Relaxed structures from a DFT study of an adatom of Na on free-standing monolayer 2H-MoTe2

They can include metastable forms and reference structures, such as a clean host or a free molecule. Learned potentials proposed many of the starting structures, and made any amorphous part.

A slab (Mo36NaTe72, charge +1), relaxed in r2SCAN+rVV10:
109
Lattice="21.2375 0 0 -10.6187 18.3922 0 0 0 20" pbc="T T F"
Te 0.005 2.044 7.026
Te 3.544 2.044 7.025
Te 7.081 2.045 7.021
Te 10.618 2.045 7.021
Te 14.155 2.044 7.025
Te 17.694 2.044 7.026
Te -1.769 5.106 7.024
Te 1.772 5.109 7.021
Te 5.312 5.108 7.021
Te 8.849 5.107 7.021
Te 12.387 5.108 7.021
Te 15.926 5.109 7.021
Te -3.54 8.174 7.021
Te 0.001 8.173 7.021
Te 3.541 8.172 7.021
Te 7.081 8.17 7.025
Te 10.618 8.17 7.025
Te 14.157 8.172 7.021
Te -5.311 11.241 7.023
Te -1.77 11.24 7.021
Te 1.773 11.241 7.024
Te 5.311 11.235 7.025
Te 8.849 11.231 7.027
Te 12.387 11.235 7.027
Te -7.076 14.308 7.026
Te -3.538 14.307 7.021
Te -0.001 14.307 7.02
Te 3.537 14.309 7.026
Te 7.075 14.302 7.04
Te 10.624 14.302 7.038
Te -8.842 17.374 7.027
Te -5.306 17.373 7.024
Te -1.769 17.373 7.021
Te 1.767 17.373 7.024
Te 5.303 17.374 7.026
Te 8.849 17.376 7.039
Mo 0.015 0.006 8.828
Mo 3.544 0.002 8.825
Mo 7.082 0.003 8.818
Mo 10.617 0.003 8.818
Mo 14.155 0.002 8.824
Mo 17.683 0.005 8.828
Mo 1.774 3.068 8.82
Mo 5.313 3.066 8.819
Mo 8.85 3.065 8.818
Mo 12.385 3.066 8.819
Mo 15.925 3.068 8.82
Mo 19.468 3.059 8.821
Mo 0.003 6.129 8.817
Mo 3.542 6.129 8.817
Mo 7.081 6.127 8.819
Mo 10.618 6.127 8.819
Mo 14.157 6.129 8.817
Mo 17.696 6.129 8.817
Mo -1.769 9.196 8.816
Mo 1.772 9.194 8.817
Mo 5.309 9.191 8.82
Mo 8.85 9.191 8.825
Mo 12.388 9.191 8.82
Mo 15.926 9.195 8.817
Mo 7.082 12.245 8.828
Mo 10.615 12.247 8.828
Mo -7.082 12.264 8.821
Mo -3.54 12.263 8.817
Mo 0 12.264 8.817
Mo 3.545 12.264 8.821
Mo -8.837 15.336 8.828
Mo -5.305 15.33 8.82
Mo -1.769 15.329 8.817
Mo 1.766 15.329 8.82
Mo 5.298 15.338 8.828
Mo 8.851 15.326 8.825
Te 3.547 2.05 10.616
Te 7.082 2.045 10.615
Te 10.617 2.045 10.615
Te 14.152 2.05 10.616
Te 0.008 2.056 10.618
Te 17.691 2.056 10.617
Te -1.769 5.11 10.612
Te 1.773 5.113 10.614
Te 5.311 5.108 10.614
Te 8.849 5.106 10.615
Te 12.388 5.108 10.614
Te 15.926 5.113 10.614
Te -3.539 8.174 10.611
Te 0 8.174 10.611
Te 3.538 8.17 10.614
Te 7.077 8.165 10.616
Te 10.621 8.165 10.616
Te 14.161 8.17 10.614
Te -5.307 11.239 10.612
Te -1.769 11.239 10.611
Te 1.769 11.239 10.611
Te 5.302 11.227 10.618
Te 8.849 11.223 10.623
Te 12.396 11.227 10.617
Te -7.064 14.305 10.617
Te -3.534 14.305 10.613
Te -0.004 14.305 10.614
Te 3.525 14.305 10.617
Te 7.062 14.295 10.598
Te 10.637 14.295 10.6
Te -8.834 17.378 10.623
Te -5.3 17.373 10.616
Te -1.769 17.371 10.613
Te 1.761 17.372 10.616
Te 5.295 17.378 10.623
Te 8.849 17.39 10.599
Na 8.846 15.325 12.98

A slab (Mo36NaTe72, charge +1), relaxed in r2SCAN+rVV10:
109
Lattice="21.2375 0 0 -10.6187 18.3922 0 0 0 20" pbc="T T F"
Te 0.009 2.049 7.011
Te 3.545 2.049 7.001
Te 7.082 2.046 6.995
Te 10.619 2.046 6.997
Te 14.155 2.048 7.003
Te 17.691 2.048 7.01
Te -1.769 5.112 7
Te 1.777 5.111 7.001
Te 5.313 5.111 6.998
Te 8.85 5.111 6.995
Te 12.386 5.111 6.999
Te 15.923 5.11 7.003
Te -3.541 8.173 6.999
Te 0.003 8.172 6.999
Te 3.543 8.175 6.996
Te 7.081 8.174 6.995
Te 10.618 8.173 6.995
Te 14.156 8.174 6.997
Te -5.31 11.238 6.995
Te -1.769 11.238 6.996
Te 1.772 11.239 6.996
Te 5.311 11.237 6.996
Te 8.849 11.236 6.998
Te 12.388 11.237 6.996
Te -7.08 14.304 6.997
Te -3.539 14.305 6.995
Te 0.002 14.306 6.996
Te 3.543 14.304 6.999
Te 7.082 14.299 7.001
Te 10.618 14.299 7.001
Te -8.845 17.369 6.998
Te -5.309 17.373 6.998
Te -1.768 17.372 6.996
Te 1.771 17.373 6.999
Te 5.307 17.369 7
Te 8.849 17.361 7.01
Mo 3.539 0.004 8.796
Mo 7.081 0.003 8.792
Mo 10.619 0.003 8.793
Mo 14.159 0.004 8.798
Mo -1.77 3.075 8.798
Mo 1.786 3.075 8.805
Mo 5.315 3.067 8.795
Mo 8.85 3.068 8.792
Mo 12.385 3.068 8.797
Mo 15.915 3.073 8.806
Mo 0.004 6.128 8.797
Mo 3.544 6.134 8.796
Mo 7.082 6.132 8.793
Mo 10.618 6.132 8.793
Mo 14.154 6.134 8.797
Mo 17.696 6.129 8.798
Mo -1.769 9.194 8.792
Mo 1.774 9.195 8.793
Mo 5.313 9.195 8.792
Mo 8.85 9.194 8.792
Mo 12.387 9.195 8.792
Mo 15.926 9.195 8.793
Mo -3.54 12.261 8.79
Mo 0.002 12.261 8.791
Mo 3.542 12.259 8.793
Mo 7.079 12.256 8.795
Mo 10.62 12.257 8.795
Mo 14.157 12.259 8.791
Mo -5.31 15.328 8.791
Mo -1.769 15.328 8.79
Mo 1.772 15.328 8.792
Mo 5.314 15.326 8.797
Mo 8.85 15.31 8.805
Mo 12.386 15.325 8.796
Mo -10.61 18.387 8.797
Mo 7.073 18.388 8.798
Te 0.01 2.049 10.573
Te 3.557 2.045 10.594
Te 7.085 2.044 10.589
Te 10.614 2.044 10.59
Te 14.142 2.045 10.595
Te 17.689 2.049 10.575
Te -1.769 5.12 10.592
Te 1.781 5.122 10.595
Te 5.316 5.112 10.59
Te 8.849 5.11 10.589
Te 12.383 5.113 10.591
Te 15.919 5.123 10.595
Te -3.541 8.179 10.589
Te 0.003 8.178 10.588
Te 3.544 8.178 10.589
Te 7.081 8.174 10.589
Te 10.618 8.174 10.589
Te 14.155 8.179 10.59
Te -5.309 11.24 10.587
Te -1.769 11.24 10.586
Te 1.77 11.24 10.587
Te 5.308 11.234 10.589
Te 8.85 11.233 10.59
Te 12.391 11.235 10.589
Te -7.076 14.301 10.587
Te -3.539 14.305 10.585
Te 0 14.305 10.585
Te 3.538 14.301 10.588
Te 7.074 14.289 10.594
Te 10.627 14.29 10.593
Te -8.838 17.364 10.59
Te -5.304 17.37 10.586
Te -1.769 17.37 10.587
Te 1.766 17.37 10.589
Te 5.301 17.365 10.591
Te 8.85 17.359 10.574
Na 19.47 1.023 13.005

A slab (Mo36NaTe72, net moment 1 μB), relaxed in r2SCAN+rVV10:
109
Lattice="21.2375 0 0 -10.6187 18.3922 0 0 0 20" pbc="T T F"
Te 7.094 2.04 7.107
Te 10.625 2.044 7.097
Te 14.157 2.043 7.098
Te 17.693 2.032 7.109
Te 3.566 2.062 7.093
Te -1.768 5.101 7.099
Te 1.781 5.127 7.086
Te 5.315 5.116 7.108
Te 8.854 5.111 7.094
Te 12.391 5.112 7.098
Te 15.931 5.104 7.105
Te -3.542 8.173 7.096
Te 0 8.169 7.104
Te 3.542 8.181 7.091
Te 7.083 8.178 7.098
Te 10.621 8.178 7.097
Te 14.158 8.177 7.094
Te -5.312 11.242 7.095
Te -1.772 11.237 7.091
Te 1.767 11.238 7.094
Te 5.304 11.235 7.093
Te 8.849 11.241 7.097
Te 12.386 11.25 7.107
Te -7.084 14.319 7.097
Te -3.542 14.306 7.107
Te -0.001 14.3 7.093
Te 3.533 14.299 7.094
Te 7.066 14.29 7.107
Te 10.611 14.314 7.105
Te 8.783 17.337 7.069
Te -5.273 17.367 7.074
Te -1.755 17.366 7.089
Te 1.765 17.364 7.093
Te 5.285 17.364 7.103
Te 0.023 2.033 7.153
Te -8.847 17.419 7.172
Mo 3.67 0.039 8.901
Mo 14.139 -0.002 8.894
Mo 1.845 3.127 8.903
Mo 5.329 3.07 8.899
Mo 8.863 3.072 8.892
Mo 12.393 3.067 8.892
Mo 15.923 3.057 8.899
Mo 19.441 3.077 8.902
Mo -3.534 6.133 8.894
Mo 0.007 6.119 8.895
Mo 7.092 6.138 8.892
Mo 10.62 6.133 8.891
Mo 14.159 6.136 8.892
Mo 3.532 6.152 8.894
Mo -1.775 9.199 8.89
Mo 1.776 9.199 8.89
Mo 5.308 9.198 8.89
Mo 8.853 9.201 8.892
Mo 12.391 9.197 8.892
Mo 15.925 9.198 8.89
Mo 7.071 12.244 8.894
Mo -7.071 12.274 8.894
Mo -3.539 12.253 8.89
Mo -0.005 12.257 8.888
Mo 3.536 12.259 8.89
Mo 10.606 12.27 8.899
Mo -5.316 15.343 8.895
Mo -1.759 15.329 8.89
Mo 1.767 15.32 8.89
Mo 5.293 15.319 8.896
Mo 8.828 15.318 8.904
Mo 12.387 15.3 8.902
Mo 10.465 18.331 8.906
Mo -3.515 18.37 8.894
Mo 0.005 18.387 8.89
Mo 7.049 18.373 8.905
Te 0.023 2.058 10.635
Te -8.826 17.407 10.613
Te 7.101 2.039 10.682
Te 10.625 2.043 10.684
Te 14.149 2.042 10.691
Te 17.685 2.038 10.694
Te 3.576 2.067 10.706
Te -1.772 5.114 10.693
Te 1.784 5.14 10.708
Te 5.318 5.123 10.68
Te 8.855 5.112 10.688
Te 12.39 5.112 10.684
Te 15.928 5.111 10.684
Te -3.542 8.178 10.685
Te -0.001 8.175 10.678
Te 3.542 8.186 10.691
Te 7.082 8.178 10.684
Te 10.622 8.176 10.685
Te 14.159 8.177 10.687
Te -5.309 11.24 10.686
Te -1.771 11.238 10.687
Te 1.765 11.239 10.684
Te 5.3 11.233 10.689
Te 8.845 11.235 10.692
Te 12.39 11.244 10.681
Te -7.075 14.309 10.695
Te -3.537 14.303 10.675
Te -0.001 14.298 10.685
Te 3.527 14.296 10.689
Te 7.056 14.279 10.687
Te 10.613 14.305 10.696
Te 8.762 17.324 10.728
Te -5.261 17.363 10.718
Te -1.751 17.364 10.692
Te 1.76 17.362 10.689
Te 5.27 17.361 10.692
Na 0.046 0.006 12.931

A slab (Mo36NaTe72, net moment 1 μB), relaxed in r2SCAN+rVV10:
109
Lattice="21.2375 0 0 -10.6187 18.3922 0 0 0 20" pbc="T T F"
Te 5.25 17.345 7.037
Te -8.794 17.351 7.044
Te 3.555 2.036 7.092
Te 7.086 2.043 7.081
Te 10.616 2.043 7.079
Te 14.149 2.035 7.091
Te 17.695 2.048 7.113
Te 0.014 2.054 7.102
Te -1.768 5.134 7.067
Te 1.776 5.111 7.091
Te 5.313 5.109 7.082
Te 8.851 5.113 7.082
Te 12.389 5.109 7.084
Te 15.925 5.11 7.085
Te -3.541 8.176 7.085
Te 0.004 8.178 7.082
Te 3.545 8.176 7.082
Te 7.083 8.178 7.08
Te 10.619 8.178 7.078
Te 14.156 8.176 7.081
Te -5.307 11.237 7.075
Te -1.769 11.237 7.079
Te 1.769 11.236 7.077
Te 5.311 11.242 7.077
Te 12.389 11.242 7.078
Te 8.85 11.251 7.09
Te -7.073 14.299 7.09
Te -3.535 14.298 7.077
Te -0.003 14.298 7.075
Te 3.533 14.296 7.09
Te 7.077 14.316 7.083
Te 10.621 14.316 7.081
Te -5.288 17.364 7.078
Te -1.769 17.363 7.078
Te 1.75 17.364 7.08
Te 8.85 17.415 7.153
Mo 10.607 -0.002 8.876
Mo -1.755 3.136 8.882
Mo 1.803 3.075 8.887
Mo 5.324 3.066 8.879
Mo 8.852 3.067 8.875
Mo 12.378 3.063 8.878
Mo 15.898 3.08 8.886
Mo -3.534 6.133 8.88
Mo -0.007 6.14 8.881
Mo 3.548 6.137 8.879
Mo 7.081 6.135 8.875
Mo 10.62 6.137 8.875
Mo 14.157 6.137 8.878
Mo -5.311 9.201 8.875
Mo -1.767 9.198 8.876
Mo 1.773 9.199 8.875
Mo 5.315 9.202 8.875
Mo 8.851 9.198 8.875
Mo 12.385 9.2 8.874
Mo -7.074 12.249 8.875
Mo 3.537 12.248 8.875
Mo -3.54 12.258 8.873
Mo 0.001 12.259 8.874
Mo 7.068 12.272 8.878
Mo 10.631 12.273 8.878
Mo -8.843 15.337 8.879
Mo -5.293 15.324 8.875
Mo -1.768 15.318 8.874
Mo 1.755 15.321 8.876
Mo 5.3 15.337 8.88
Mo 8.851 15.296 8.885
Mo -10.465 18.379 8.879
Mo -7.053 18.366 8.88
Mo -3.528 18.388 8.876
Mo 3.519 18.365 8.88
Mo 6.919 18.358 8.878
Te 0.021 2.057 10.647
Te 17.688 2.051 10.631
Te 8.85 17.408 10.584
Te 3.567 2.033 10.67
Te 7.09 2.042 10.671
Te 10.613 2.042 10.672
Te 14.138 2.033 10.669
Te -1.768 5.142 10.692
Te 1.78 5.123 10.671
Te 5.317 5.111 10.672
Te 8.851 5.113 10.667
Te 12.386 5.111 10.669
Te 15.921 5.121 10.674
Te -3.541 8.182 10.668
Te 0.004 8.184 10.672
Te 3.546 8.181 10.669
Te 7.083 8.178 10.669
Te 10.619 8.179 10.67
Te 14.155 8.18 10.669
Te -5.306 11.238 10.673
Te -1.769 11.239 10.668
Te 1.767 11.237 10.672
Te 5.309 11.239 10.673
Te 8.85 11.247 10.663
Te 12.392 11.24 10.672
Te -7.069 14.296 10.662
Te -3.533 14.297 10.671
Te -0.005 14.297 10.672
Te 3.529 14.293 10.663
Te 7.071 14.308 10.676
Te 10.628 14.307 10.678
Te -8.788 17.347 10.712
Te 5.245 17.342 10.719
Te -5.283 17.361 10.675
Te -1.769 17.361 10.672
Te 1.745 17.361 10.673
Na 19.442 0.98 12.963

A slab (Mo36NaTe72, net moment 1 μB), relaxed in r2SCAN+rVV10:
109
Lattice="21.2375 0 0 -10.6187 18.3922 0 0 0 20" pbc="T T F"
Te 0.003 2.044 7.069
Te 3.54 2.042 7.061
Te 7.075 2.04 7.054
Te 10.609 2.04 7.053
Te 14.143 2.044 7.057
Te 17.681 2.045 7.074
Te -1.777 5.114 7.057
Te 1.768 5.11 7.058
Te 5.305 5.105 7.055
Te 8.841 5.105 7.053
Te 12.378 5.106 7.057
Te 15.913 5.109 7.056
Te -3.549 8.171 7.057
Te -0.005 8.172 7.055
Te 3.534 8.171 7.055
Te 7.073 8.168 7.052
Te 10.61 8.169 7.052
Te 14.149 8.171 7.053
Te -5.317 11.235 7.052
Te -1.777 11.236 7.053
Te 1.762 11.235 7.053
Te 5.302 11.232 7.055
Te 8.842 11.231 7.054
Te 12.381 11.232 7.053
Te -7.086 14.299 7.056
Te -3.546 14.301 7.053
Te -0.007 14.301 7.053
Te 3.532 14.298 7.056
Te 7.07 14.292 7.058
Te 10.612 14.292 7.06
Te -8.851 17.362 7.055
Te -5.315 17.366 7.057
Te -1.777 17.367 7.053
Te 1.761 17.368 7.058
Te 5.295 17.361 7.057
Te 8.843 17.353 7.068
Mo -1.772 3.08 8.85
Mo 8.842 3.063 8.848
Mo 7.073 6.127 8.847
Mo 10.608 6.128 8.847
Mo -1.776 9.193 8.847
Mo 1.764 9.194 8.847
Mo 5.305 9.19 8.847
Mo 8.842 9.189 8.847
Mo 12.379 9.19 8.847
Mo 15.917 9.194 8.847
Mo 7.073 12.249 8.85
Mo 10.613 12.247 8.85
Mo -3.547 12.257 8.846
Mo -0.007 12.257 8.846
Mo 3.531 12.254 8.847
Mo 14.151 12.254 8.847
Mo -5.315 15.321 8.847
Mo -1.777 15.323 8.846
Mo 1.762 15.32 8.848
Mo -3.545 18.39 8.848
Mo -0.011 18.39 8.848
Mo 7.059 18.374 8.85
Mo 14.149 0.002 8.852
Mo 1.783 3.076 8.858
Mo 5.311 3.063 8.851
Mo 12.374 3.061 8.851
Mo 15.894 3.077 8.858
Mo -0.003 6.131 8.851
Mo 3.538 6.129 8.851
Mo 14.148 6.132 8.85
Mo 17.683 6.126 8.851
Mo 5.301 15.317 8.852
Mo 8.839 15.296 8.857
Mo 12.383 15.322 8.852
Mo -10.612 18.378 8.851
Mo -7.085 18.386 8.852
Te 0.009 2.048 10.618
Te 3.551 2.04 10.644
Te 7.078 2.039 10.643
Te 10.605 2.039 10.643
Te 14.132 2.042 10.648
Te 17.675 2.048 10.612
Te -1.777 5.12 10.642
Te 1.772 5.122 10.646
Te 5.309 5.107 10.643
Te 8.841 5.106 10.641
Te 12.374 5.109 10.641
Te 15.909 5.12 10.648
Te -3.55 8.176 10.638
Te -0.005 8.177 10.641
Te 3.535 8.175 10.64
Te 7.073 8.169 10.641
Te 10.61 8.169 10.641
Te 14.148 8.176 10.642
Te -5.316 11.236 10.64
Te -1.777 11.237 10.639
Te 1.761 11.236 10.64
Te 5.3 11.23 10.64
Te 8.843 11.227 10.642
Te 12.384 11.229 10.641
Te -7.081 14.296 10.64
Te -3.545 14.299 10.639
Te -0.009 14.3 10.639
Te 3.528 14.295 10.641
Te 7.063 14.282 10.646
Te 10.62 14.282 10.643
Te 8.842 17.347 10.619
Te -8.845 17.359 10.645
Te -5.31 17.364 10.64
Te -1.777 17.365 10.64
Te 1.757 17.365 10.639
Te 5.29 17.358 10.643
Na 19.451 1.023 12.948

A slab (Mo36NaTe72, net moment 1 μB), relaxed in r2SCAN+rVV10:
109
Lattice="21.2375 0 0 -10.6187 18.3922 0 0 0 20" pbc="T T F"
Te 0.006 2.048 7.082
Te 3.543 2.045 7.084
Te 7.081 2.044 7.075
Te 10.617 2.044 7.075
Te 14.155 2.045 7.082
Te 17.693 2.049 7.083
Te -1.769 5.109 7.079
Te 1.771 5.111 7.075
Te 5.311 5.108 7.077
Te 8.849 5.107 7.075
Te 12.387 5.107 7.076
Te 15.927 5.111 7.074
Te -3.538 8.174 7.074
Te 0.001 8.174 7.074
Te 3.539 8.171 7.075
Te 7.079 8.171 7.083
Te 10.619 8.171 7.083
Te 14.16 8.172 7.074
Te -5.309 11.239 7.079
Te -1.769 11.24 7.074
Te 1.771 11.24 7.08
Te 5.308 11.232 7.083
Te 8.85 11.228 7.079
Te 12.39 11.232 7.081
Te -7.072 14.307 7.083
Te -3.536 14.305 7.075
Te -0.002 14.305 7.076
Te 3.534 14.307 7.082
Te 7.073 14.3 7.108
Te 10.627 14.3 7.106
Te -8.84 17.377 7.079
Te -5.306 17.372 7.082
Te -1.77 17.372 7.076
Te 1.767 17.372 7.084
Te 5.3 17.375 7.079
Te 8.848 17.381 7.106
Mo 0.031 0.015 8.882
Mo 3.543 0 8.879
Mo 7.083 0.003 8.871
Mo 10.614 0.004 8.872
Mo 14.157 0.002 8.879
Mo 17.665 0.015 8.882
Mo -1.768 3.066 8.875
Mo 1.772 3.074 8.874
Mo 5.315 3.067 8.871
Mo 8.849 3.065 8.87
Mo 12.383 3.066 8.871
Mo 15.925 3.075 8.873
Mo -3.541 6.132 8.869
Mo 0.002 6.133 8.869
Mo 3.541 6.13 8.87
Mo 7.081 6.125 8.871
Mo 10.617 6.124 8.871
Mo 14.157 6.13 8.869
Mo -5.308 9.193 8.869
Mo -1.769 9.196 8.868
Mo 1.77 9.194 8.87
Mo 5.303 9.188 8.874
Mo 8.848 9.193 8.879
Mo 12.397 9.19 8.873
Mo 7.084 12.224 8.882
Mo 10.617 12.226 8.882
Mo -7.079 12.259 8.874
Mo -3.537 12.262 8.869
Mo -0.002 12.262 8.87
Mo 3.54 12.263 8.876
Mo -8.82 15.348 8.881
Mo -5.299 15.325 8.873
Mo -1.769 15.328 8.87
Mo 1.762 15.323 8.874
Mo 5.281 15.347 8.883
Mo 8.851 15.329 8.884
Te 7.053 14.288 10.641
Te 10.647 14.289 10.642
Te 8.848 17.404 10.643
Te 7.082 2.045 10.665
Te 10.616 2.045 10.665
Te 0.009 2.061 10.67
Te 3.546 2.051 10.665
Te 14.152 2.053 10.665
Te 17.689 2.062 10.668
Te -1.769 5.115 10.662
Te 1.771 5.116 10.666
Te 5.31 5.108 10.664
Te 8.849 5.105 10.665
Te 12.388 5.108 10.664
Te 15.927 5.116 10.665
Te -3.537 8.175 10.662
Te -0.001 8.175 10.662
Te 3.535 8.169 10.666
Te 7.075 8.164 10.666
Te 10.624 8.164 10.664
Te 14.165 8.169 10.665
Te -5.304 11.236 10.661
Te -1.77 11.238 10.662
Te 1.765 11.237 10.662
Te 5.299 11.223 10.669
Te 8.851 11.219 10.681
Te 12.401 11.223 10.67
Te -7.059 14.303 10.668
Te -3.532 14.302 10.665
Te -0.006 14.302 10.666
Te 3.521 14.304 10.671
Te -8.832 17.381 10.68
Te -5.299 17.371 10.666
Te -1.77 17.371 10.665
Te 1.76 17.372 10.665
Te 5.292 17.381 10.681
Na 8.847 15.324 12.926

A slab (Mo36NaTe72, charge +1), relaxed in HSE06:
109
Lattice="21.0747 0 0 -10.5374 18.2512 0 0 0 20" pbc="T T F"
Te 0.008 2.032 7.013
Te 3.515 2.033 7.001
Te 7.026 2.031 6.991
Te 10.537 2.031 6.99
Te 14.048 2.032 7
Te 17.555 2.032 7.011
Te -1.756 5.071 6.998
Te 1.762 5.069 7
Te 5.271 5.071 6.994
Te 8.781 5.071 6.989
Te 12.292 5.071 6.993
Te 15.801 5.069 7
Te -3.514 8.109 6.993
Te 0.003 8.108 6.993
Te 3.515 8.111 6.991
Te 7.027 8.111 6.989
Te 10.536 8.111 6.989
Te 14.048 8.111 6.99
Te -5.271 11.153 6.989
Te -1.756 11.152 6.987
Te 1.759 11.152 6.988
Te 5.271 11.152 6.991
Te 8.782 11.152 6.994
Te 12.292 11.152 6.991
Te -7.029 14.195 6.995
Te -3.514 14.197 6.988
Te 0.002 14.197 6.987
Te 3.517 14.195 6.993
Te 7.029 14.191 7.001
Te 10.535 14.191 7.001
Te -8.779 17.236 7
Te -5.27 17.241 6.994
Te -1.756 17.24 6.989
Te 1.758 17.241 6.993
Te 5.267 17.237 6.999
Te 8.782 17.228 7.013
Mo 3.512 0.003 8.788
Mo 7.026 0.003 8.779
Mo 10.537 0.003 8.778
Mo 14.05 0.003 8.787
Mo 5.274 3.044 8.785
Mo 8.781 3.044 8.779
Mo 12.29 3.044 8.784
Mo 15.793 3.05 8.798
Mo -1.757 3.051 8.791
Mo 1.771 3.051 8.799
Mo 0.003 6.081 8.787
Mo 3.516 6.087 8.784
Mo 7.027 6.085 8.779
Mo 10.536 6.085 8.779
Mo 14.046 6.087 8.784
Mo 17.56 6.082 8.786
Mo -1.756 9.124 8.778
Mo 1.759 9.125 8.778
Mo 5.271 9.125 8.779
Mo 8.781 9.123 8.78
Mo 12.292 9.125 8.779
Mo 15.804 9.125 8.779
Mo -3.513 12.167 8.775
Mo 0.001 12.167 8.775
Mo 3.515 12.165 8.779
Mo 7.024 12.163 8.785
Mo 10.539 12.163 8.786
Mo 14.048 12.165 8.78
Mo -5.27 15.211 8.779
Mo -1.756 15.211 8.775
Mo 1.758 15.211 8.778
Mo 5.273 15.209 8.787
Mo 8.782 15.193 8.8
Mo 12.29 15.208 8.789
Mo -10.529 18.247 8.792
Mo 7.017 18.247 8.792
Te 0.008 2.033 10.56
Te 3.531 2.03 10.578
Te 7.032 2.028 10.57
Te 10.532 2.028 10.569
Te 14.032 2.029 10.577
Te 17.554 2.033 10.56
Te -1.756 5.083 10.575
Te 1.766 5.086 10.578
Te 5.276 5.074 10.571
Te 8.782 5.071 10.567
Te 12.287 5.074 10.57
Te 15.796 5.085 10.577
Te -3.514 8.118 10.568
Te 0.002 8.118 10.567
Te 3.516 8.117 10.569
Te 7.026 8.111 10.568
Te 10.537 8.111 10.568
Te 14.047 8.117 10.569
Te 5.266 11.148 10.569
Te 8.781 11.145 10.571
Te 12.297 11.147 10.57
Te -5.267 11.154 10.565
Te -1.756 11.155 10.563
Te 1.755 11.154 10.565
Te -7.02 14.19 10.569
Te -3.51 14.194 10.563
Te -0.001 14.195 10.563
Te 3.508 14.191 10.568
Te 7.017 14.179 10.578
Te 10.546 14.179 10.579
Te -8.77 17.231 10.577
Te -5.262 17.236 10.569
Te -1.756 17.236 10.565
Te 1.75 17.236 10.568
Te 5.257 17.231 10.575
Te 8.781 17.228 10.561
Na 19.313 1.021 13.013

A slab (Mo36NaTe72, net moment 1 μB), relaxed in HSE06:
109
Lattice="21.0747 0 0 -10.5374 18.2512 0 0 0 20" pbc="T T F"
Te -0.012 2.021 7.11
Te 3.503 2.019 7.121
Te 7.022 2.026 7.107
Te 10.538 2.028 7.109
Te 14.054 2.043 7.119
Te 17.549 2.095 7.062
Te -1.755 5.077 7.121
Te 1.754 5.067 7.105
Te 5.267 5.065 7.104
Te 8.781 5.067 7.108
Te 12.294 5.075 7.108
Te 15.802 5.096 7.106
Te -3.508 8.12 7.109
Te 0 8.114 7.105
Te 3.512 8.106 7.105
Te 7.029 8.111 7.113
Te 10.544 8.106 7.11
Te 14.059 8.114 7.109
Te 8.799 11.147 7.119
Te 12.315 11.133 7.115
Te -5.259 11.153 7.113
Te -1.755 11.154 7.11
Te 1.756 11.152 7.113
Te 5.271 11.151 7.109
Te 10.604 14.148 7.074
Te -7.007 14.192 7.125
Te -3.507 14.193 7.109
Te -0.008 14.195 7.108
Te 3.483 14.184 7.083
Te -8.787 17.225 7.116
Te -5.269 17.235 7.111
Te -1.761 17.238 7.109
Te 1.752 17.237 7.113
Te 5.254 17.243 7.126
Te 7.022 14.199 7.152
Te 8.733 17.216 7.189
Mo 0.029 0.015 8.906
Mo 7.02 0.001 8.897
Mo 10.529 -0.001 8.896
Mo 14.029 0.015 8.901
Mo 17.486 0.162 8.902
Mo 1.74 3.047 8.898
Mo 5.269 3.041 8.895
Mo 8.778 3.039 8.894
Mo 19.305 3.038 8.901
Mo 12.29 3.054 8.896
Mo 15.818 3.083 8.9
Mo -3.518 6.101 8.9
Mo 0.011 6.093 8.896
Mo 3.512 6.077 8.893
Mo 7.022 6.078 8.893
Mo 10.537 6.082 8.897
Mo 14.047 6.095 8.899
Mo -5.261 9.129 8.902
Mo -1.752 9.127 8.898
Mo 1.756 9.119 8.894
Mo 5.262 9.121 8.894
Mo 8.793 9.118 8.901
Mo 12.305 9.11 8.902
Mo 7.03 12.128 8.903
Mo 10.573 12.145 8.909
Mo -7.011 12.156 8.906
Mo -3.507 12.169 8.901
Mo -0.004 12.168 8.897
Mo 3.512 12.174 8.897
Mo 8.908 15.086 8.904
Mo -8.768 15.198 8.911
Mo -5.249 15.212 8.903
Mo -1.76 15.209 8.898
Mo 1.749 15.196 8.897
Mo 5.174 15.189 8.903
Mo -7.027 18.233 8.905
Te 7.004 14.187 10.636
Te 8.731 17.234 10.596
Te -0.008 2.033 10.691
Te 3.507 2.027 10.676
Te 7.023 2.029 10.683
Te 10.536 2.029 10.681
Te 14.05 2.047 10.678
Te 17.547 2.103 10.739
Te -1.752 5.081 10.675
Te 1.758 5.071 10.685
Te 5.267 5.066 10.681
Te 8.778 5.066 10.68
Te 12.291 5.073 10.686
Te 15.801 5.097 10.692
Te -3.505 8.119 10.691
Te 0.004 8.115 10.687
Te 3.511 8.104 10.68
Te 7.023 8.105 10.678
Te 10.543 8.1 10.688
Te 14.06 8.11 10.692
Te 1.756 11.149 10.678
Te 5.262 11.141 10.684
Te 8.794 11.137 10.687
Te 12.321 11.123 10.695
Te -5.255 11.151 10.693
Te -1.751 11.153 10.687
Te 10.616 14.14 10.728
Te -6.995 14.191 10.687
Te -3.501 14.194 10.692
Te -0.008 14.194 10.685
Te 3.472 14.18 10.713
Te -8.781 17.233 10.696
Te -5.262 17.238 10.691
Te -1.759 17.239 10.684
Te 1.746 17.237 10.681
Te 5.246 17.248 10.675
Na 8.742 15.277 12.938
